Relaxed crystal structures

Nd2NiRuO6 (P21/c), relaxed in r2SCAN:
{"group": "P2_1/n", "cell": {"a": 5.391, "b": 5.811, "c": 7.655, "beta": 89.49}, "sites": [["Nd", "4e", 0.977, 0.0701, 0.2502], ["Ni", "2b", 0.5, 0, 0], ["Ru", "2c", 0, 0.5, 0], ["O", "4e", 0.0953, 0.4744, 0.2449], ["O", "4e", 0.695, 0.3016, 0.0467], ["O", "4e", 0.19, 0.2019, 0.9503]]}

Cs3NiO4 (P21/m), relaxed in r2SCAN:
{"group": "P2_1/m", "cell": {"a": 6.363, "b": 8.993, "c": 6.549, "beta": 99.95}, "sites": [["Cs", "2e", 0.1457, 0.25, 0.1637], ["Cs", "4f", 0.291, 0.0103, 0.7053], ["Ni", "2e", 0.7586, 0.25, 0.697], ["O", "2e", 0.5163, 0.25, 0.5163], ["O", "2e", 0.9701, 0.25, 0.5521], ["O", "4f", 0.2296, 0.5878, 0.1508]]}

Cs2NiO3 (Cmcm), no spin, relaxed in r2SCAN:
{"group": "Cmcm", "cell": {"a": 6.243, "b": 17.936, "c": 4.886}, "sites": [["Cs", "4c", 0, 0.1729, 0.25], ["Cs", "4c", 0, 0.418, 0.25], ["Ni", "4a", 0, 0, 0], ["O", "4c", 0, 0.9193, 0.25], ["O", "8g", 0.1978, 0.0398, 0.25]]}

Cs11Ni9O20 (P1), relaxed in r2SCAN:
{"group": "P1", "cell": {"a": 6.622, "b": 5.379, "c": 25.625, "alpha": 89.77, "beta": 89.18, "gamma": 87.38}, "sites": [["Cs", "1a", 0.462, 0.5, 0.059], ["Cs", "1a", 0.775, 0.4975, 0.2501], ["Cs", "1a", 0.0869, 0.4937, 0.4411], ["Cs", "1a", 0.3887, 0.5002, 0.6406], ["Cs", "1a", 0.8478, -0.0177, 0.128], ["Cs", "1a", 0.1594, -0.0211, 0.3197], ["Cs", "1a", 0.4678, -0.0238, 0.5118], ["Cs", "1a", 0.8636, -0.0771, 0.6952], ["Cs", "1a", 0.5287, -0.0152, 0.9394], ["Cs", "1a", 0.1547, 0.5086, 0.8617], ["Cs", "1a", 0.6443, 0.4312, 0.7902], ["Ni", "1a", 0.0006, -0.0062, -0.0038], ["Ni", "1a", -0.0047, 0.4939, -0.0036], ["Ni", "1a", 0.3138, -0.01, 0.1879], ["Ni", "1a", 0.3087, 0.49, 0.1884], ["Ni", "1a", 0.6254, -0.0134, 0.3794], ["Ni", "1a", 0.6202, 0.4866, 0.3798], ["Ni", "1a", 0.9332, -0.0182, 0.5692], ["Ni", "1a", 0.9303, 0.4809, 0.5709], ["Ni", "1a", 0.2926, -0.0124, 0.7716], ["O", "1a", 0.1652, 0.2459, 0.9776], ["O", "1a", 0.1661, 0.7394, 0.9777], ["O", "1a", 0.8295, 0.2425, 0.0144], ["O", "1a", 0.8309, 0.7476, 0.0157], ["O", "1a", 0.478, 0.2416, 0.1689], ["O", "1a", 0.4784, 0.736, 0.1687], ["O", "1a", 0.1441, 0.2383, 0.2069], ["O", "1a", 0.1442, 0.7439, 0.2075], ["O", "1a", 0.7895, 0.2382, 0.3603], ["O", "1a", 0.7899, 0.7325, 0.3601], ["O", "1a", 0.4555, 0.2349, 0.3983], ["O", "1a", 0.4559, 0.7405, 0.399], ["O", "1a", 0.0991, 0.2329, 0.5515], ["O", "1a", 0.0991, 0.7273, 0.551], ["O", "1a", 0.7673, 0.2302, 0.5906], ["O", "1a", 0.7634, 0.7342, 0.5887], ["O", "1a", 0.4464, 0.1137, 0.7223], ["O", "1a", 0.2443, 0.6828, 0.7533], ["O", "1a", 0.432, 0.9868, 0.8313], ["O", "1a", 1.0583, 0.1511, 0.7822]]}

Cs9Ni8O17 (C2/m), relaxed in r2SCAN:
{"group": "C2/m", "cell": {"a": 52.337, "b": 5.426, "c": 5.367, "beta": 94.81}, "sites": [["Cs", "2a", 0, 0, 0], ["Cs", "4i", 0.1503, 0, 0.6438], ["Cs", "4i", 0.234, 0, 0.2388], ["Cs", "4i", 0.3816, 0, 0.879], ["Cs", "4i", 0.4626, 0, 0.4722], ["Ni", "4i", 0.0761, 0, 0.0739], ["Ni", "4i", 0.0769, 0, 0.5748], ["Ni", "4i", 0.3075, 0, 0.3085], ["Ni", "4i", 0.3081, 0, 0.8092], ["O", "2b", 0, 0.5, 0], ["O", "4i", 0.0534, 0, 0.3013], ["O", "4i", 0.0535, 0, 0.7944], ["O", "4i", 0.0997, 0, 0.3474], ["O", "4i", 0.0996, 0, 0.854], ["O", "4i", 0.2847, 0, 0.0296], ["O", "4i", 0.2847, 0, 0.5352], ["O", "4i", 0.3309, 0, 0.0881], ["O", "4i", 0.3309, 0, 0.5824]]}

Cs9Ni8O17 (P-1), relaxed in r2SCAN:
{"group": "P-1", "cell": {"a": 7.64, "b": 7.641, "c": 26.337, "alpha": 97.04, "beta": 88.63, "gamma": 90.57}, "sites": [["Cs", "2i", 0.7462, 0.2538, 0], ["Cs", "2i", 1.0026, 0.653, 0.301], ["Cs", "2i", 0.5025, 0.1531, 0.301], ["Cs", "2i", 0.7536, 0.4877, 0.4681], ["Cs", "2i", 0.2535, 0.9876, 0.4681], ["Cs", "2i", 0.9915, 0.8726, 0.7623], ["Cs", "2i", 0.4903, 0.3713, 0.7621], ["Cs", "2i", 0.7658, 0.7236, 0.9155], ["Cs", "2i", 0.1982, 0.1603, 0.9243], ["Ni", "2i", 0.7536, 0.3422, 0.1532], ["Ni", "2i", 0.2656, 0.8301, 0.1532], ["Ni", "2i", 1.0053, 0.5909, 0.1547], ["Ni", "2i", 0.5135, 0.0826, 0.1547], ["Ni", "2i", 0.7474, 0.5547, 0.6146], ["Ni", "2i", 0.2474, 0.0547, 0.6146], ["Ni", "2i", -0.0026, 0.8053, 0.616], ["Ni", "2i", 0.4974, 0.3053, 0.6159], ["O", "2i", 0.0484, 0.0579, 0.019], ["O", "2i", 0.8728, 0.4526, 0.1078], ["O", "2i", 0.3988, 0.9267, 0.1078], ["O", "2i", 0.1399, 0.6793, 0.1081], ["O", "2i", 0.6253, 0.1939, 0.1081], ["O", "2i", 0.88, 0.4858, 0.2001], ["O", "2i", 0.3858, 0.98, 0.2001], ["O", "2i", 0.136, 0.7363, 0.2], ["O", "2i", 0.6363, 0.236, 0.2], ["O", "2i", 0.6208, 0.4054, 0.5693], ["O", "2i", 0.1207, 0.9053, 0.5693], ["O", "2i", 0.8737, 0.6583, 0.5692], ["O", "2i", 0.3736, 0.1581, 0.5691], ["O", "2i", 0.624, 0.4546, 0.6612], ["O", "2i", 0.124, 0.9547, 0.6613], ["O", "2i", 0.8711, 0.7018, 0.6615], ["O", "2i", 0.3711, 0.2018, 0.6613]]}

Cs9Ni8O17 (P1), relaxed in r2SCAN:
{"group": "P1", "cell": {"a": 5.389, "b": 5.592, "c": 25.224, "alpha": 84.43, "beta": 95.48, "gamma": 90.12}, "sites": [["Cs", "1a", 0, 0.02, 0.003], ["Cs", "1a", 0.6266, 0.8618, 0.2915], ["Cs", "1a", 0.3541, 0.1877, 0.6976], ["Cs", "1a", 0.2257, 0.791, 0.4593], ["Cs", "1a", 0.7517, 0.2618, 0.5276], ["Cs", "1a", 0.8816, 0.6653, 0.7642], ["Cs", "1a", 0.0924, 0.3844, 0.2194], ["Cs", "1a", 0.462, 0.6357, 0.917], ["Cs", "1a", 0.5289, 0.3705, 0.0772], ["Ni", "1a", 0.0595, 0.9177, 0.1375], ["Ni", "1a", 0.9256, 0.1475, 0.8513], ["Ni", "1a", 0.5622, 0.8662, 0.1432], ["Ni", "1a", 0.425, 0.1554, 0.8493], ["Ni", "1a", 0.3039, 0.7251, 0.6126], ["Ni", "1a", 0.6748, 0.3244, 0.3767], ["Ni", "1a", 0.8046, 0.7244, 0.6139], ["Ni", "1a", 0.1741, 0.3256, 0.3753], ["O", "1a", 0.0457, 0.2209, 0.1069], ["O", "1a", 0.2925, 0.8149, 0.0965], ["O", "1a", 0.6979, 0.1824, 0.8975], ["O", "1a", 0.7797, 0.8255, 0.0965], ["O", "1a", 0.2031, 0.1826, 0.8975], ["O", "1a", 0.3367, 0.9428, 0.1853], ["O", "1a", 0.6535, 0.1174, 0.8039], ["O", "1a", 0.8382, 0.9233, 0.1877], ["O", "1a", 0.1472, 0.1208, 0.8038], ["O", "1a", 0.0223, 0.7447, 0.5654], ["O", "1a", 0.9566, 0.3096, 0.4242], ["O", "1a", 0.5279, 0.7446, 0.5653], ["O", "1a", 0.4503, 0.3102, 0.4243], ["O", "1a", 0.0863, 0.7048, 0.6614], ["O", "1a", 0.8924, 0.3396, 0.3282], ["O", "1a", 0.5801, 0.7048, 0.6616], ["O", "1a", 0.3983, 0.3399, 0.328]]}

Cs9Ni8O17 (P-1), relaxed in r2SCAN:
{"group": "P-1", "cell": {"a": 5.37, "b": 6.574, "c": 21.768, "alpha": 94.89, "beta": 96.41, "gamma": 91.07}, "sites": [["Cs", "1a", 0, 0, 0], ["Cs", "2i", 0.1141, 0.4062, 0.2293], ["Cs", "2i", 0.225, 0.793, 0.4584], ["Cs", "2i", 0.3357, 0.1796, 0.6868], ["Cs", "2i", 0.4456, 0.5611, 0.9142], ["Ni", "2i", 0.0833, 0.9173, 0.1568], ["Ni", "2i", 0.1946, 0.3037, 0.3857], ["Ni", "2i", 0.3055, 0.6906, 0.6145], ["Ni", "2i", 0.4167, 0.0766, 0.843], ["O", "1c", 0, 0.5, 0], ["O", "2i", 0.0434, 0.8514, 0.59], ["O", "2i", 0.0675, 0.5355, 0.6388], ["O", "2i", 0.1542, 0.2359, 0.8177], ["O", "2i", 0.1798, 0.9237, 0.8686], ["O", "2i", 0.3154, 0.0763, 0.1317], ["O", "2i", 0.3516, 0.7643, 0.182], ["O", "2i", 0.4267, 0.4645, 0.3615], ["O", "2i", 0.4623, 0.1487, 0.4097]]}
